Relaxed crystal structures

La2SbP (R-3m), relaxed in r2SCAN+rVV10:
{"group": "R-3m", "cell": {"a": 4.428, "c": 21.94}, "sites": [["P", "3a", 0, 0, 0], ["Sb", "3b", 0, 0, 0.5], ["La", "6c", 0, 0, 0.2567]]}

KSi3P3 (Pmn21), relaxed in r2SCAN+rVV10:
{"group": "Pmn2_1", "cell": {"a": 3.516, "b": 9.548, "c": 9.767}, "sites": [["K", "2a", 0, 0.6157, 0.178], ["Si", "2a", 0, 1.0098, 0.0721], ["Si", "2a", 0, 0.2537, 0.0975], ["Si", "2a", 0, 0.9042, 0.8557], ["P", "2a", 0, 0.2432, 0.3353], ["P", "2a", 0, 0.0777, 0.6926], ["P", "2a", 0, 0.6324, 0.5167]]}

KSi3P3 (Cmc21), no spin, relaxed in r2SCAN+rVV10:
{"group": "Cmc2_1", "cell": {"a": 3.519, "b": 19.179, "c": 9.764}, "sites": [["K", "4a", 0, 0.4571, 0.732], ["Si", "4a", 0, 0.2548, 0.0704], ["Si", "4a", 0, 0.3764, 0.0957], ["Si", "4a", 0, 0.2008, 0.8549], ["P", "4a", 0, 0.3723, 0.3337], ["P", "4a", 0, 0.2871, 0.6919], ["P", "4a", 0, 0.0643, 0.5199]]}

RbSi3P3 (Cmc21), relaxed in r2SCAN+rVV10:
{"group": "Cmc2_1", "cell": {"a": 3.527, "b": 19.846, "c": 9.727}, "sites": [["Rb", "4a", 0, 0.4562, 0.73], ["Si", "4a", 0, 0.2541, 0.0887], ["Si", "4a", 0, 0.3718, 0.1099], ["Si", "4a", 0, 0.2011, 0.873], ["P", "4a", 0, 0.3696, 0.3499], ["P", "4a", 0, 0.2853, 0.7116], ["P", "4a", 0, 0.0727, 0.5304]]}

KSi3P3 (P2/m), no spin, relaxed in r2SCAN+rVV10:
{"group": "P2/m", "cell": {"a": 9.733, "b": 3.53, "c": 10.024, "beta": 96.7}, "sites": [["K", "2m", 0.823, 0, 0.3549], ["Si", "2m", 0.1184, 0, 0.0313], ["Si", "2m", 0.2089, 0, 0.258], ["Si", "2n", 0.4153, 0.5, 0.0726], ["P", "2m", 0.4389, 0, 0.2157], ["P", "2n", 0.212, 0.5, 0.932], ["P", "2n", 0.1438, 0.5, 0.368]]}

CsSi3P3 (P2/m), relaxed in r2SCAN+rVV10:
{"group": "P2/m", "cell": {"a": 9.767, "b": 3.561, "c": 10.661, "beta": 93.74}, "sites": [["Cs", "2m", 0.7966, 0, 0.3629], ["Si", "2m", 0.1163, 0, 0.0302], ["Si", "2m", 0.1955, 0, 0.2426], ["Si", "2n", 0.4109, 0.5, 0.0673], ["P", "2m", 0.4262, 0, 0.2003], ["P", "2n", 0.2144, 0.5, 0.9379], ["P", "2n", 0.1323, 0.5, 0.3488]]}
